Relaxed structures: Ag(001) on HfO2(−111) (baddeleyite structure)

The metal film is strained to fit the substrate, and the learned potential PET-MAD placed it. DFT then relaxed the substrate's upper half and the film's two nearest planes, with the rest of the film rigid.

The substrate's slab alone (24 Hf and 48 O atoms), relaxed in r2SCAN+rVV10:
72
Lattice="6.7021 0 0 -0.258 13.0265 0 0 0 27.8255" pbc="T T F"
O 1.703 1.589 5.5
O 4.925 8.103 5.5
O 4.651 2.442 5.941
O 1.171 8.955 5.941
O 3.186 5.781 6.031
O 6.408 12.294 6.031
Hf 6.648 1.502 6.378
O 0.093 3.618 6.381
Hf 3.168 8.015 6.378
O 3.315 10.131 6.381
Hf 4.805 4.388 6.647
Hf 1.325 10.902 6.647
O 6.168 5.974 6.684
O 2.688 12.487 6.684
Hf 3.057 1.513 6.936
Hf 1.404 5.097 6.925
Hf 6.279 8.026 6.936
Hf 4.626 11.61 6.925
O 2.854 3.661 7.434
O 6.076 10.174 7.434
O 5.052 0.548 7.64
O 1.572 7.061 7.64
O 1.117 1.445 7.983
O 4.339 7.959 7.983
O 5.04 4.091 8.615
O 1.56 10.605 8.615
O 1.119 4.788 8.985
O 4.341 11.302 8.985
O 3.332 1.727 9.221
O -0.148 8.24 9.221
Hf 3.088 3.913 9.527
Hf 6.31 10.426 9.527
O 3.292 5.942 9.63
O -0.188 12.456 9.63
Hf 4.828 0.315 9.787
Hf 1.348 6.828 9.787
Hf 1.358 0.984 9.957
Hf 4.58 7.497 9.957
O 6.114 1.894 10.105
O 2.634 8.407 10.105
Hf 6.303 3.931 10.23
Hf 2.823 10.444 10.23
O 6.098 6.084 10.524
O 2.618 12.597 10.524
O 1.585 3.031 10.762
O 4.807 9.545 10.762
O 4.363 3.739 11.138
O 0.883 10.252 11.138
O 1.595 6.379 11.766
O 4.817 12.892 11.766
O 1.143 0.753 12.1
O 4.365 7.266 12.1
O 6.553 4.163 12.325
O 3.073 10.677 12.325
Hf 1.307 2.723 12.814
Hf 6.361 6.307 12.821
Hf 4.529 9.236 12.814
Hf 2.881 12.82 12.821
O 3.243 1.847 13.067
Hf 4.604 3.434 13.105
O 6.465 8.36 13.067
Hf 1.124 9.947 13.105
O 2.615 4.203 13.366
Hf 2.768 6.32 13.368
O 5.837 10.716 13.366
Hf 5.99 12.834 13.368
O 6.228 2.035 13.71
O 2.748 8.548 13.71
O 4.759 5.381 13.814
O 1.279 11.894 13.814
O 1.012 6.234 14.253
O 4.234 12.747 14.253

The strained film alone (40 Ag atoms), relaxed in r2SCAN+rVV10:
40
Lattice="6.7021 0 0 -0.258 13.0265 0 0 0 27.8255" pbc="T T F"
Ag 5.269 0.504 16.441
Ag 1.222 1.806 16.441
Ag 3.877 3.109 16.441
Ag 6.532 4.412 16.441
Ag 2.485 5.714 16.441
Ag 5.14 7.017 16.441
Ag 1.093 8.32 16.441
Ag 3.748 9.622 16.441
Ag 6.403 10.925 16.441
Ag 2.356 12.228 16.441
Ag 3.247 1.156 18.369
Ag 5.902 2.458 18.37
Ag 1.855 3.761 18.369
Ag 4.51 5.064 18.369
Ag 0.463 6.366 18.37
Ag 3.118 7.669 18.369
Ag 5.773 8.972 18.369
Ag 1.726 10.274 18.369
Ag 4.381 11.577 18.369
Ag 0.334 12.88 18.37
Ag 5.274 0.507 20.323
Ag 1.227 1.81 20.323
Ag 3.882 3.112 20.323
Ag 6.537 4.415 20.323
Ag 2.49 5.718 20.323
Ag 5.145 7.02 20.323
Ag 1.098 8.323 20.323
Ag 3.753 9.626 20.323
Ag 6.408 10.928 20.323
Ag 2.361 12.231 20.323
Ag 3.251 1.158 22.361
Ag 5.906 2.461 22.361
Ag 1.859 3.764 22.361
Ag 4.514 5.066 22.361
Ag 0.467 6.369 22.361
Ag 3.122 7.672 22.361
Ag 5.777 8.974 22.361
Ag 1.73 10.277 22.361
Ag 4.385 11.579 22.361
Ag 0.338 12.882 22.361
